Relaxed surfaces of Gd3Bi2O8 (Cm)

Miller indices refer to the conventional cell with roughly a = 13.2 Å, b = 3.8 Å, c = 9.6 Å, beta = 120.0°. A slab's termination, or an adsorbate's site, needn't be the most stable one. Unless it was free, the lattice is the bulk crystal's, which may come from another functional.

A (111) slab (16 Bi, 24 Gd and 64 O atoms), relaxed in r2SCAN with the first 52 atoms held:
104
Lattice="10.1342 0 0 -4.2183 12.958 0 0 0 26.3467" pbc="T T F"
O 1.331 1.731 10.776
O -1.377 4.745 10.829
O -0.778 8.21 10.776
O -3.487 11.224 10.829
O 2.315 5.824 10.898
O 0.206 12.303 10.898
O 8.279 0.453 11.072
O 6.17 6.932 11.072
Gd 2.792 3.478 11.525
Gd 0.683 9.957 11.525
Gd -0.734 2.5 11.554
Bi 6.622 4.855 11.646
Gd -2.843 8.979 11.554
Bi 4.513 11.334 11.646
Gd 6.022 0.812 11.774
Bi 0.361 6.37 11.779
Gd 3.912 7.291 11.774
Bi -1.748 12.849 11.779
O 7.076 2.803 12.219
O 4.966 9.282 12.219
O 0.89 3.97 12.447
O 4.437 4.929 12.435
O -1.219 10.449 12.447
O 2.328 11.408 12.435
O 3.87 1.648 12.485
O 1.761 8.127 12.485
O 9.401 2.135 13.862
O 6.692 5.149 13.915
O 7.292 8.614 13.862
O 4.583 11.628 13.915
O 0.251 6.228 13.984
O -1.859 12.707 13.984
O 6.215 0.857 14.158
O 4.106 7.336 14.158
Gd 7.336 2.905 14.639
Gd 0.728 3.882 14.61
Gd 5.227 9.384 14.639
Gd -1.381 10.361 14.61
Bi 4.558 5.259 14.732
Bi 2.449 11.738 14.732
Bi 0.406 0.295 14.865
Gd 3.957 1.216 14.86
Bi -1.703 6.774 14.865
Gd 1.848 7.695 14.86
O 5.011 3.208 15.304
O 2.902 9.687 15.304
O -1.174 4.374 15.533
O 2.372 5.333 15.52
O -3.284 10.853 15.533
O 0.263 11.812 15.52
O 1.805 2.053 15.571
O -0.304 8.532 15.571
O 4.518 5.328 7.664
O 2.409 11.807 7.664
O 3.445 1.303 7.902
O 1.335 7.781 7.902
O 0.18 0.083 8.269
O 0.646 4.373 8.302
O -1.929 6.562 8.269
O -1.463 10.852 8.302
Gd 4.802 3.091 8.366
Gd 2.693 9.57 8.366
Bi -1.418 4.435 8.544
Bi -3.527 10.914 8.544
Gd 1.309 2.042 8.61
Bi 2.495 5.961 8.58
Gd -0.801 8.521 8.61
Bi 0.385 12.44 8.58
Gd 8.076 0.279 8.801
Gd 5.966 6.758 8.801
O 9.095 2.323 9.221
O 6.986 8.802 9.221
O 5.983 1.238 9.379
O 3.044 3.523 9.399
O 3.874 7.717 9.379
O 0.935 10.002 9.399
O 6.048 4.516 9.697
O 3.939 10.995 9.697
O 5.145 5.616 16.673
O 3.035 12.095 16.673
O 7.416 2.332 16.861
O 5.307 8.811 16.861
O 0.032 0.178 17.041
O -2.078 6.657 17.041
O 4.198 1.336 17.121
O 2.088 7.815 17.121
Gd 5.256 3.403 17.619
Gd 3.147 9.882 17.619
Gd 1.887 1.687 17.782
Gd -1.402 4.35 17.793
Gd -0.222 8.166 17.782
Gd -3.512 10.829 17.793
Bi 2.469 5.726 17.861
Bi 0.36 12.205 17.861
Bi 8.453 0.865 18.073
O 0.389 5.835 18.109
Bi 6.343 7.344 18.073
O -1.72 12.314 18.109
O 2.995 3.589 18.16
O 0.886 10.067 18.16
O -0.232 2.474 18.406
O -2.341 8.953 18.406
O 6.784 4.475 18.704
O 4.675 10.954 18.704

A (20-1) slab (8 Bi, 12 Gd and 32 O atoms), relaxed in r2SCAN with the first 18 atoms held:
52
Lattice="7.4692 0 0 -1.8673 8.4452 0 0 0 27.1703" pbc="T T F"
Gd 0 2.604 11.715
Gd 3.735 2.604 11.715
O 1.867 4.075 11.98
O 5.602 4.075 11.98
Bi 0 8.027 12.629
Bi 3.735 8.027 12.629
O 0 0.687 13.056
O 3.735 0.687 13.056
O 0 3.233 14.143
O 3.735 3.233 14.143
Bi 1.867 4.617 14.114
Bi 5.602 4.617 14.114
O 0 5.94 14.117
O 3.735 5.94 14.117
O 1.867 0.216 15.095
O 5.602 0.216 15.095
Gd 0 1.26 15.463
Gd 3.735 1.26 15.463
Bi 3.431 3.363 7.58
O 1.683 4.618 7.627
O 5.924 4.579 7.686
O 6.241 1.687 7.784
O 1.767 1.961 7.825
Bi 0.003 3.278 7.864
O 5.6 7.349 8.733
O 1.864 7.489 8.71
Gd -0.037 8.411 9.089
Gd 3.774 8.418 9.112
O 3.687 3.83 9.587
O 0.073 3.83 9.824
Gd 5.621 5.427 9.912
Gd 1.86 5.512 9.976
O 0.004 6.631 10.663
O 3.737 6.615 10.666
O 1.87 1.253 10.983
O 5.596 1.272 10.99
O 1.867 5.26 16.198
O 5.6 5.264 16.201
Gd 0 6.708 16.547
Gd 3.736 6.708 16.548
O 1.867 8.064 17.211
O 5.601 8.065 17.212
O 0.001 2.523 17.39
O 3.736 2.523 17.389
Gd 1.868 4.109 18.166
Gd 5.602 4.11 18.166
O 0.001 5.327 18.369
O 3.734 5.326 18.37
Bi 0 1.075 18.966
Bi 3.735 1.074 18.965
O 1.869 2.161 19.438
O 5.602 2.161 19.438

A (20-3) slab (16 Bi, 24 Gd and 64 O atoms, net moment 0.8 μB), relaxed in r2SCAN with the first 44 atoms held:
104
Lattice="7.4692 0 0 1.8673 16.9333 0 0 0 27.0625" pbc="T T F"
O 3.735 13.295 11.31
O 7.469 13.295 11.31
Bi 3.735 15.669 11.545
Bi 7.469 15.669 11.545
Gd 1.867 11.985 11.819
Gd 5.602 11.985 11.819
Gd 1.867 5.727 11.861
Gd 5.602 5.727 11.861
Bi 3.735 8.859 11.896
Bi 7.469 8.859 11.896
Gd 3.735 1.979 12.118
Gd 7.469 1.979 12.118
O 3.735 4.293 12.4
O 7.469 4.293 12.4
O 1.867 1.02 12.671
O 5.602 1.02 12.671
O 3.735 10.813 12.856
O 7.469 10.813 12.856
O 1.867 7.979 12.965
O 5.602 7.979 12.965
O 1.867 12.602 14.121
O 5.602 12.602 14.121
O 3.735 15.439 14.098
O 7.469 15.439 14.098
O 1.867 5.496 14.189
O 5.602 5.496 14.189
O 3.735 2.078 14.514
O 7.469 2.078 14.514
Bi 3.735 4.452 14.749
Bi 7.469 4.452 14.749
Gd 1.867 0.768 15.023
Gd 5.602 0.768 15.023
Gd 3.735 11.443 15.064
Gd 7.469 11.443 15.064
Bi 1.867 14.575 15.1
Bi 5.602 14.575 15.1
Gd 1.867 7.696 15.322
Gd 5.602 7.696 15.322
O 1.867 10.009 15.604
O 5.602 10.009 15.604
O 3.735 6.736 15.875
O 7.469 6.736 15.875
O 1.867 16.529 16.06
O 5.602 16.529 16.06
O 3.467 4.247 7.582
O 7.756 4.24 7.637
O 1.943 1.258 7.78
O 7.39 10.96 7.95
O 5.658 0.986 7.952
O 3.815 10.966 7.978
Bi 5.363 3.289 8.278
O 5.589 7.715 8.317
O 1.846 7.651 8.412
Bi 1.854 9.915 8.48
Bi 5.607 9.932 8.509
Bi 1.838 3.233 8.556
Gd 3.78 0.168 8.741
Gd 0.077 0.217 8.753
Gd 3.691 6.323 8.785
Gd 7.484 6.253 8.766
Gd 3.742 13.225 9.028
Gd 7.465 13.217 9.043
O 3.745 15.507 9.085
O 7.453 15.446 9.209
O 1.877 12.333 9.47
O 5.596 12.365 9.532
O 3.739 2.372 9.644
O 5.571 5.076 9.551
O 1.896 5 9.709
O 0.438 2.225 9.832
O 1.807 9.9 10.639
O 5.657 9.898 10.645
O 3.732 6.745 10.935
O 7.467 6.746 10.926
O 1.859 16.685 10.987
O 5.593 16.755 10.963
O 3.453 13.635 16.161
O 7.755 13.639 16.173
O 0.472 4.221 17.088
O 1.898 1.449 17.206
O 5.597 1.435 17.296
O 3.732 4.079 17.349
O 7.454 11.148 17.35
O 3.75 11.152 17.354
O 1.892 7.787 17.744
O 5.592 7.914 17.688
Bi 5.603 10.129 17.912
Bi 1.867 10.261 17.964
Gd 3.748 6.338 18.103
Gd 7.582 6.282 18.09
Gd 3.716 0.095 18.22
Gd 7.481 0.185 18.267
Bi 1.859 3.23 18.361
Gd 3.683 13.51 18.432
Gd 7.522 13.533 18.445
Bi 5.376 3.193 18.588
O 3.699 15.759 18.636
O 7.502 15.781 18.691
O 5.664 5.411 18.882
O 5.606 12.769 18.88
O 1.865 12.448 19.018
O 1.942 5.208 19.123
O 0.272 2.243 19.302
O 3.518 2.205 19.343

A (510) slab (12 Bi, 18 Gd and 48 O atoms), relaxed in r2SCAN with the first 26 atoms held:
78
Lattice="9.6141 0 0 -3.331 10.9093 0 0 0 25.5796" pbc="T T F"
Gd 6.201 1.367 11.611
O 3.845 7.921 11.624
O 1.859 10.06 11.554
Gd -0.537 3.626 11.737
O 6.68 3.649 11.775
Bi 2.863 5.865 11.832
O -0.87 8.015 11.779
O -2.685 10.214 11.808
O 8.546 1.525 11.871
Bi 6.392 8.07 11.87
O 1.814 3.799 12.025
O 3.885 1.66 12.094
Gd -0.363 10.361 12.051
O 1.859 6.864 13.485
Gd 2.87 9.081 13.543
O 3.845 4.725 13.556
Gd 9.078 0.429 13.669
O 6.68 0.452 13.707
O -0.87 4.819 13.711
O 6.929 7.018 13.74
Bi 2.863 2.669 13.764
Bi 6.392 4.873 13.802
O 5.215 9.238 13.803
O 1.814 0.603 13.956
Gd -0.363 7.165 13.983
O 0.554 9.373 14.026
O 5.276 5.652 7.8
O -1.367 7.992 7.768
O 0.824 5.843 7.924
Gd 6.049 7.73 8.043
Gd -0.879 10.043 7.959
Bi 6.119 1.27 8.085
Bi 0.222 3.814 8.075
O -3.028 10.058 8.09
O 2.446 3.583 8.154
O 7.417 2.775 8.341
Gd 3.08 5.724 8.326
O 3.805 8.045 8.543
O 0.873 9.094 8.974
Gd -0.426 6.983 9.514
O 5.073 2.235 9.568
Gd 6.284 4.524 9.562
O 3.54 10.895 9.632
O 2.294 0.343 9.848
O -0.949 4.781 9.805
O 0.588 2.567 9.869
O 6.773 6.849 9.891
Bi -0.002 0.439 9.958
Bi 2.645 8.904 9.983
Gd 2.892 2.648 10.154
O 3.964 4.867 10.273
O 1.812 6.811 10.257
O 3.844 1.681 15.43
O 1.848 3.767 15.448
Gd 2.834 5.909 15.535
O 8.938 1.643 15.56
O 5.079 5.994 15.606
Gd 5.837 8.049 15.605
Bi -0.257 10.574 15.603
O 3.358 8.24 15.753
O -1.317 8.63 15.84
Gd -0.384 3.875 15.917
O 6.92 3.879 15.859
O 0.316 6.254 16.115
Bi 6.069 1.601 16.201
O 1.53 10.382 16.646
O 1.989 0.459 17.15
Gd 2.703 2.87 17.349
O 5.462 9.429 17.304
Gd 5.598 4.884 17.419
Gd -0.235 0.803 17.487
O 3.356 5.001 17.502
O 7.197 6.524 17.516
Bi -0.642 7.474 17.52
Bi 3.328 9.349 17.633
O 5.007 2.749 17.688
O 7.117 0.527 17.823
O 0.465 2.9 17.81

A (10-1) slab (12 Bi, 18 Gd and 48 O atoms), relaxed in r2SCAN with the first 26 atoms held:
78
Lattice="7.4692 0 0 -3.7346 11.6657 0 0 0 27.8903" pbc="T T F"
Gd -1.867 8.007 12.341
Gd 1.867 8.007 12.341
O 1.867 1.388 12.533
O 5.602 1.388 12.533
O 0 6.932 12.609
O 3.735 6.932 12.609
Gd 0 0.015 13.123
Gd 3.735 0.015 13.123
O -1.867 10.153 13.247
O 1.867 10.153 13.247
O 0 4.122 13.29
O 3.735 4.122 13.29
Bi 1.867 3.016 14.016
Bi 5.602 3.016 14.016
O -1.867 7.443 14.671
O 1.867 7.443 14.671
O 0 1.877 14.803
O 3.735 1.877 14.803
Gd 0 6.044 14.801
Gd 3.735 6.044 14.801
O 0 10.819 15.298
O 3.735 10.819 15.298
O 1.867 4.632 15.477
O 5.602 4.632 15.477
Bi -1.867 9.661 15.55
Bi 1.867 9.661 15.55
O 1.899 2.387 7.966
O 5.556 2.372 7.958
Gd -0.011 3.33 7.972
Gd 3.732 3.45 8.022
O 0.045 8.122 8.047
O 3.81 8.413 8.003
O 3.744 5.616 8.444
O -0.025 5.419 8.639
Gd -1.842 7.091 8.622
O -2.106 11.208 8.581
O 2.157 11.197 8.642
Gd 1.945 7.135 8.653
Bi -0.195 10.154 9.043
Bi 3.731 10.067 9.289
Gd 1.868 1.329 10.148
Gd 5.594 1.268 10.118
O -0.01 2.726 10.066
O 3.73 2.832 10.107
O -1.856 8.951 10.126
O 2.302 8.784 10.237
O 1.836 6.126 10.712
O -1.88 6.215 10.703
O -0.027 11.647 10.763
O -3.688 11.53 10.852
Bi -0.031 5.023 11.005
Bi 3.733 5.069 11.14
Gd 0.047 0.936 16.942
Gd 3.736 0.986 16.971
O 3.784 6.085 17.085
O -1.822 11.466 17.231
O 1.867 11.627 17.236
O -0.045 6.022 17.32
O 2.797 9.072 17.577
Gd 5.59 4.656 17.806
Gd 1.891 4.8 17.817
O 0.066 3.016 17.922
O 3.73 3.109 17.945
O -1.708 8.554 18.005
Bi 3.842 7.624 18.652
O 2.058 6.705 19.165
Bi -0.186 7.34 19.199
Gd 2.095 10.525 19.227
O 0.115 0.419 19.292
O 3.724 0.563 19.33
Gd -1.73 10.536 19.275
O 5.161 6.254 19.447
O 0.228 9.451 19.682
O 5.688 3.519 19.835
O 1.859 3.748 19.852
O 3.904 9.285 19.997
Bi 0.089 2.516 20.061
Bi 3.738 2.606 20.091

A (40-1) slab (16 Bi, 24 Gd and 64 O atoms), relaxed in r2SCAN with the first 46 atoms held:
104
Lattice="7.4692 0 0 -1.8673 16.8691 0 0 0 27.1236" pbc="T T F"
O 0 10.889 11.197
O 3.735 10.889 11.197
O 1.867 14.042 11.465
O 5.602 14.042 11.465
Gd 0 8.577 11.695
Gd 3.735 8.577 11.695
Bi 0 2.182 11.891
Bi 3.735 2.182 11.891
Gd 1.867 11.715 11.935
Gd 5.602 11.715 11.935
Bi 0 15.333 11.966
Bi 3.735 15.333 11.966
Gd 1.867 5.325 12.197
Gd 5.602 5.325 12.197
O 1.867 16.555 12.472
O 5.602 16.555 12.472
O 1.867 3.041 12.707
O 5.602 3.041 12.707
O 1.867 9.47 12.778
O 5.602 9.47 12.778
O 0 6.584 13.001
O 3.735 6.584 13.001
O 0 15.033 14.122
O 3.735 15.033 14.122
O 1.867 12.172 14.22
O 5.602 12.172 14.22
O 0 1.829 14.413
O 3.735 1.829 14.413
O 1.867 4.982 14.681
O 5.602 4.982 14.681
Gd 1.867 16.386 14.911
Gd 5.602 16.386 14.911
Bi 1.867 9.991 15.107
Bi 5.602 9.991 15.107
Gd 1.867 2.655 15.151
Gd 5.602 2.655 15.151
Bi 0 6.272 15.182
Bi 3.735 6.272 15.182
Gd 0 13.134 15.413
Gd 3.735 13.134 15.413
O 1.867 7.495 15.688
O 5.602 7.495 15.688
O 0 10.85 15.923
O 3.735 10.85 15.923
O 1.867 0.41 15.995
O 5.602 0.41 15.995
O 1.875 16.452 7.845
O 5.61 16.452 7.845
O 1.878 2.954 7.999
O 5.613 2.954 7.999
O 0.007 13.411 8.225
O 3.742 13.411 8.225
Gd 1.875 0.695 8.485
Gd 5.61 0.695 8.485
O 0.155 5.979 8.569
O 3.889 5.979 8.569
Gd 0.015 3.806 8.763
Gd 3.75 3.806 8.763
Bi 1.666 7.44 8.756
Bi 5.401 7.44 8.756
Bi 0.009 11.268 8.79
Bi 3.744 11.268 8.79
Gd 1.874 14.468 8.886
Gd 5.608 14.468 8.886
O 0.162 8.849 9.423
O 3.897 8.849 9.423
O 1.87 11.956 9.594
O 5.604 11.956 9.594
O 0.023 1.667 9.78
O 3.758 1.667 9.78
O 0.006 15.753 9.939
O 3.741 15.753 9.939
O 1.892 7.171 10.856
O 5.627 7.171 10.856
O -0.001 4.284 11.088
O 3.734 4.284 11.088
O 1.871 14.406 16.3
O 5.605 14.406 16.3
O 0.007 5.899 17.254
O 3.742 5.899 17.254
O 1.895 3.048 17.357
O 5.629 3.048 17.357
O 1.875 9.655 17.484
O 5.61 9.655 17.484
O 0.126 12.751 17.919
O 3.861 12.751 17.919
Bi 1.891 0.958 18.191
Bi 5.626 0.958 18.191
Gd 0.012 10.381 18.193
Gd 3.746 10.381 18.193
Gd 1.876 7.262 18.278
Gd 5.611 7.262 18.278
Bi 1.686 14.2 18.401
Bi 5.421 14.2 18.401
O 0.107 15.676 18.527
O 3.842 15.676 18.527
Gd 0.011 4.153 18.647
Gd 3.746 4.153 18.647
O 0.01 8.287 19.019
O 3.744 8.287 19.019
O 0.016 1.626 19.064
O 3.75 1.626 19.064
O 1.879 5.178 19.316
O 5.614 5.178 19.316

A (20-3) slab (16 Bi, 24 Gd and 64 O atoms, net moment 0.9 μB), relaxed in r2SCAN with the first 42 atoms held:
104
Lattice="7.4692 0 0 1.8673 16.9333 0 0 0 28.1956" pbc="T T F"
O 3.735 15.439 12.027
O 7.469 15.439 12.027
O 1.867 5.496 12.118
O 5.602 5.496 12.118
O 1.867 12.602 12.05
O 5.602 12.602 12.05
O 3.735 2.078 12.443
O 7.469 2.078 12.443
Bi 3.735 4.452 12.678
Bi 7.469 4.452 12.678
Gd 1.867 0.768 12.952
Gd 5.602 0.768 12.952
Gd 3.735 11.443 12.994
Gd 7.469 11.443 12.994
Bi 1.867 14.575 13.029
Bi 5.602 14.575 13.029
Gd 1.867 7.696 13.251
Gd 5.602 7.696 13.251
O 1.867 10.009 13.533
O 5.602 10.009 13.533
O 3.735 6.736 13.804
O 7.469 6.736 13.804
O 1.867 16.529 13.989
O 5.602 16.529 13.989
O 3.735 13.695 14.098
O 7.469 13.695 14.098
O 3.735 4.222 15.231
O 7.469 4.222 15.231
O 1.867 1.385 15.254
O 5.602 1.385 15.254
O 3.735 11.212 15.322
O 7.469 11.212 15.322
O 1.867 7.794 15.647
O 5.602 7.794 15.647
Bi 1.867 10.168 15.882
Bi 5.602 10.168 15.882
Gd 3.735 0.226 16.198
Gd 7.469 0.226 16.198
Bi 1.867 3.358 16.233
Bi 5.602 3.358 16.233
Gd 3.735 6.484 16.156
Gd 7.469 6.484 16.156
O 2.224 9.927 8.796
O 5.411 9.885 8.77
O 5.703 16.565 8.985
O 9.24 16.572 8.984
O 5.607 3.094 9.073
O 3.859 6.888 9.057
O 7.374 6.691 9.191
O 7.456 13.403 9.435
O 3.726 13.285 9.49
Bi 7.16 8.872 9.64
Gd 5.622 5.258 9.709
Bi 7.472 15.645 9.696
Bi 3.734 15.751 9.675
Bi 3.731 8.876 9.762
Gd 1.926 11.955 9.842
Gd 1.908 5.906 9.947
Gd 5.546 12.034 9.852
Gd 3.88 2.02 10.051
Gd 7.329 2.014 10.056
O 3.553 4.279 10.418
O 1.872 0.956 10.512
O 7.658 4.245 10.454
O 5.6 0.822 10.729
O 7.444 10.815 10.759
O 3.771 10.737 10.872
O 2.193 7.993 10.974
O 5.534 8.26 10.962
Gd 3.759 13.424 16.472
Gd 7.461 13.421 16.457
O 3.74 15.753 16.834
O 7.463 15.75 16.801
O 1.867 12.49 16.95
O 5.616 12.379 17.031
O 5.599 5.232 17.126
O 1.861 5.426 17.092
O 4.055 2.385 17.301
O 7.15 2.384 17.3
O 2.386 9.972 18.18
O 7.463 7.13 18.445
O 3.726 7.082 18.458
O 1.866 16.866 18.499
O 5.601 16.869 18.505
O 5.607 9.736 18.623
O 3.764 13.609 18.8
O 7.477 13.652 18.81
Bi 3.735 15.924 19.11
Bi 7.472 15.882 19.081
Gd 1.863 5.723 19.196
Gd 1.972 12.03 19.203
Gd 5.66 12.1 19.282
Gd 5.562 5.817 19.374
Gd 3.775 2.224 19.571
Gd 7.423 2.239 19.571
Bi 3.792 9.045 19.597
O 3.698 4.49 19.737
O 7.476 4.506 19.728
Bi 7.235 8.867 19.787
O 1.862 1.364 20.036
O 7.551 11.119 19.996
O 3.832 11.201 20.247
O 5.603 1.382 20.272
O 5.565 7.792 20.589

A (10-2) slab (20 Bi, 30 Gd and 80 O atoms, net moment 0.7 μB), relaxed in r2SCAN with the first 48 atoms held:
130
Lattice="7.4692 0 0 0 22.8749 0 0 0 27.9336" pbc="T T F"
O 1.867 5.184 11.941
O 5.602 5.184 11.941
Bi 0 15.917 12.334
Bi 3.735 15.917 12.334
O 0 2.393 12.445
O 3.735 2.393 12.445
O 0 13.533 12.433
O 3.735 13.533 12.433
Gd 1.867 19.209 12.447
Gd 5.602 19.209 12.447
O 1.867 21.539 12.402
O 5.602 21.539 12.402
O 1.867 9.938 12.522
O 5.602 9.938 12.522
O 0 7.132 12.942
O 3.735 7.132 12.942
Gd 1.867 12.308 13.121
Gd 5.602 12.308 13.121
O 0 18.336 13.128
O 3.735 18.336 13.128
Bi 0 9.223 13.635
Bi 3.735 9.223 13.635
O 0 0.106 14.004
O 3.735 0.106 14.004
Gd 1.867 6.117 14.039
Gd 5.602 6.117 14.039
O 0 11.292 14.312
O 3.735 11.292 14.312
Bi 1.867 22.025 14.706
Bi 5.602 22.025 14.706
Gd 0 2.443 14.818
Gd 3.735 2.443 14.818
O 0 4.773 14.774
O 3.735 4.773 14.774
O 1.867 8.502 14.817
O 5.602 8.502 14.817
O 1.867 19.642 14.805
O 5.602 19.642 14.805
O 0 16.047 14.894
O 3.735 16.047 14.894
O 1.867 13.241 15.314
O 5.602 13.241 15.314
O 1.867 1.57 15.5
O 5.602 1.57 15.5
Gd 0 18.416 15.492
Gd 3.735 18.416 15.492
Bi 1.867 15.331 16.007
Bi 5.602 15.331 16.007
O 7.443 22.668 7.464
O 3.749 0.883 7.681
O 2.21 20.636 7.701
O 5.249 20.591 7.781
Bi 0.01 20.093 7.984
O 3.698 17.737 8.277
Gd 2.037 22.868 8.447
Gd 5.419 22.802 8.49
O 7.437 17.915 8.597
Bi 3.689 19.798 8.9
O 3.747 10.79 9.366
O 7.461 10.779 9.373
Gd 1.842 16.978 9.38
Gd 5.562 16.992 9.381
O 0.042 21.591 9.579
O 3.653 21.765 9.765
O 0.222 4.079 10.032
O 7.464 15.335 9.983
O 3.732 15.351 10.01
O 3.439 3.99 10.144
O 5.57 7.471 10.15
Bi 1.867 9.827 10.121
Bi 5.596 9.811 10.111
O 1.854 7.509 10.245
Gd 3.736 13.096 10.196
Gd 7.466 13.094 10.198
O 2.167 19.074 10.169
O 5.161 19.055 10.218
O 5.599 0.858 10.588
O 1.816 1.147 10.559
Gd 3.708 6.27 10.817
Gd 7.436 6.256 10.804
O 1.869 12.247 10.833
O 5.599 12.252 10.841
Bi 5.381 3.139 11.032
Bi 1.714 3.201 11.14
O 1.853 16.836 11.647
Gd 7.437 22.825 11.633
Gd 3.738 0.003 11.704
O 5.619 16.833 11.651
O 1.884 6.174 16.388
O 5.588 6.169 16.399
Gd 3.741 12.256 16.369
Gd 7.462 12.258 16.369
O 1.868 17.504 16.621
O 5.605 17.316 16.674
Bi 0 5.172 17.026
Bi 3.736 5.168 17.032
O 7.445 3.03 17.124
Gd 1.871 8.545 17.091
Gd 5.599 8.547 17.091
O 2.383 22.096 17.098
O 3.759 2.954 17.189
O 4.045 14.488 17.239
O 7.153 14.494 17.247
O 1.872 10.964 17.337
O 5.598 10.962 17.311
O 5.623 21.998 17.414
O 3.841 19.361 17.586
O 7.401 19.351 17.728
Gd 1.983 1.368 17.776
Gd 5.655 1.436 17.788
O 0.001 8.103 17.972
O 3.735 8.061 17.976
Bi 3.755 21.303 18.496
O 0.084 0.731 18.652
Gd 1.878 18.3 18.69
O 0.001 12.327 18.753
O 3.734 12.327 18.759
Gd 5.583 18.234 18.767
Bi 7.244 21.297 18.786
O 3.833 0.543 18.944
O 3.733 16.922 19.348
Bi 1.866 11.587 19.446
Bi 5.604 11.589 19.444
Gd 3.771 14.744 19.422
Gd 7.433 14.761 19.431
O 7.457 16.939 19.413
O 2.202 20.4 19.537
O 5.361 20.417 19.653
O 1.866 13.764 19.972
O 5.605 13.719 20.141

A (001) slab (8 Bi, 12 Gd and 32 O atoms), relaxed in r2SCAN with the first 24 atoms held:
52
Lattice="6.8137 0 0 -2.0469 7.1832 0 0 0 31.9386" pbc="T T F"
O 3.5 2.939 11.927
O 2.477 6.531 11.927
O 2.132 0.608 13.178
O 1.108 4.199 13.178
Bi 4.247 1.21 13.289
Bi 3.224 4.802 13.289
O -0.475 1.806 13.407
O -1.499 5.398 13.407
O 3.989 3.078 14.586
O 2.966 6.67 14.586
Gd 0.532 0.152 14.885
Gd -0.491 3.743 14.885
O 0.88 2.192 15.969
O -0.144 5.784 15.969
Bi 2.982 2.791 16.925
Bi 1.958 6.383 16.925
O 5.428 3.488 17.06
O 4.404 7.08 17.06
O 4.106 1.17 17.924
O 3.083 4.762 17.924
Gd -0.329 1.848 18.011
Gd -1.353 5.439 18.011
O 1.744 2.439 18.896
O 0.721 6.03 18.896
Bi 1.78 0.287 8.739
Bi 0.269 3.759 8.759
O 3.652 1.069 8.915
O 4.194 5.133 8.945
O 6.046 1.845 9.031
O 0.928 5.832 9.547
O 1.872 2.808 9.628
Gd 4.164 3.118 9.738
Gd 3.252 6.903 9.692
O 0.835 0.196 10.665
O -0.513 3.823 10.78
Gd 1.058 2.263 11.736
Gd 0.095 5.812 11.754
Gd 3.228 0.878 20.035
Gd 2.141 4.485 19.971
O 5.666 1.132 20.145
O 4.507 5.183 20.347
O 3.035 2.822 21.378
O 0.444 4.105 21.521
O 1.606 0.351 21.618
O 2.245 6.398 21.588
Bi 4.288 7.047 21.668
Bi 5.035 3.675 21.895
Gd 1.337 2.513 22.85
O 6.193 1.406 23.019
O 5.038 5.551 23.034
Gd 0.606 5.78 23.012
O 1.314 4.175 24.127

A (001) slab (12 Bi, 18 Gd and 48 O atoms), relaxed in r2SCAN with the first 24 atoms held:
78
Lattice="6.8137 0 0 -2.0469 7.1832 0 0 0 40.218" pbc="T T F"
Bi 2.982 2.791 16.925
Bi 1.958 6.383 16.925
O 5.428 3.488 17.06
O 4.404 7.08 17.06
O 4.106 1.17 17.924
O 3.083 4.762 17.924
Gd -0.329 1.848 18.011
Gd -1.353 5.439 18.011
O 1.744 2.439 18.896
O 0.721 6.03 18.896
Gd 3.206 0.913 20.068
Gd 2.182 4.505 20.068
O 5.614 1.6 20.206
O 4.591 5.191 20.206
O 3.222 2.86 21.458
O 2.199 6.451 21.458
Bi 5.337 3.463 21.568
Bi 4.314 7.054 21.568
O 1.638 0.467 21.686
O 0.615 4.058 21.686
O 6.103 1.739 22.865
O 5.079 5.331 22.865
Gd 1.622 2.404 23.165
Gd 0.599 5.996 23.165
O 3.589 1.136 8.688
Bi 1.726 0.29 8.777
Bi 0.226 3.843 8.84
O 4.158 5.161 9.015
O 6.026 1.877 9.157
O 0.939 5.885 9.572
Gd 3.152 6.979 9.639
O 1.834 2.895 9.703
Gd 4.11 3.112 9.71
O 0.898 0.225 10.751
O -0.556 3.927 10.843
Gd 0.981 2.29 11.765
O 2.298 6.99 11.771
O 3.484 2.715 11.891
Gd 0.13 5.881 11.875
Bi 3.355 4.647 13.085
O 1.175 4.168 13.224
Bi 4.214 1.23 13.304
O 2.182 0.747 13.373
O 6.23 1.829 13.386
O -1.397 5.481 13.571
O 4.024 3.103 14.517
O 2.856 6.978 14.664
Gd 0.505 0.18 14.913
Gd -0.441 3.804 14.886
O 0.893 2.221 16.014
O -0.11 5.818 16.053
O 2.987 0.843 24.256
O 1.964 4.453 24.28
Bi 5.082 1.509 25.128
Bi 4.113 5.095 25.12
O -0.318 5.746 25.314
O 0.744 2.183 25.38
O 4.13 7.077 26.125
O 5.214 3.484 26.196
Gd 1.782 0.502 26.295
Gd 0.754 4.131 26.31
O 3.837 1.133 27.131
O 2.814 4.741 27.194
Gd 4.227 3.185 28.212
Gd 3.268 6.753 28.267
O -1.109 6.964 28.372
O -0.217 3.875 28.63
O 5.125 1.517 29.623
O 2.513 2.791 29.766
O 4.334 5.09 29.85
Bi -0.44 5.732 29.925
O 1.641 6.232 29.86
Bi 0.294 2.374 30.189
Gd 3.422 1.205 31.086
O 1.457 0.105 31.254
O 0.312 4.263 31.31
Gd 2.694 4.472 31.258
O 3.409 2.866 32.366

A (100) slab (8 Bi, 12 Gd and 32 O atoms, net moment 0.4 μB), relaxed in r2SCAN with the first 18 atoms held:
52
Lattice="7.4692 0 0 0 9.6141 0 0 0 26.666" pbc="T T F"
O 1.867 3.885 11.383
O 5.602 3.885 11.383
O 0 6.68 12.138
O 3.735 6.68 12.138
Gd 0 9.078 12.094
Gd 3.735 9.078 12.094
O 0 1.814 12.43
O 3.735 1.814 12.43
Bi 1.867 2.863 13.333
Bi 5.602 2.863 13.333
O 0 3.845 14.219
O 3.735 3.845 14.219
O 0 8.744 14.4
O 3.735 8.744 14.4
Bi 0 6.392 14.506
Bi 3.735 6.392 14.506
O 1.867 1.859 15.265
O 5.602 1.859 15.265
Bi 7.466 6.184 7.787
O 1.509 7.256 8.656
O 5.951 7.253 8.655
Bi 1.869 0.047 8.966
Bi 5.599 0.047 8.966
O 1.856 2.267 9.037
O 5.612 2.267 9.037
O 7.467 5.076 9.55
O 3.729 5.199 9.739
O 0 0.489 9.94
O 3.734 0.49 9.949
Gd -0.001 2.876 10.149
Gd 3.734 3.012 10.074
Gd 1.93 6.168 10.687
Gd 5.533 6.168 10.687
O 1.876 8.618 11.046
O 5.593 8.617 11.046
O 1.871 6.934 15.55
O 5.597 6.931 15.549
Gd 1.94 9.269 15.962
Gd 5.529 9.268 15.963
Gd 3.734 2.796 16.625
Gd 0 2.9 16.56
O 7.468 5.266 16.576
O 3.734 5.329 16.673
O 3.734 0.54 16.927
O 0 0.581 17.143
Gd 1.846 5.768 17.566
Gd 5.621 5.767 17.566
O 1.846 3.514 17.687
O 5.623 3.514 17.688
O 1.498 7.94 18.164
O 5.968 7.941 18.16
Bi 7.467 9.113 18.927
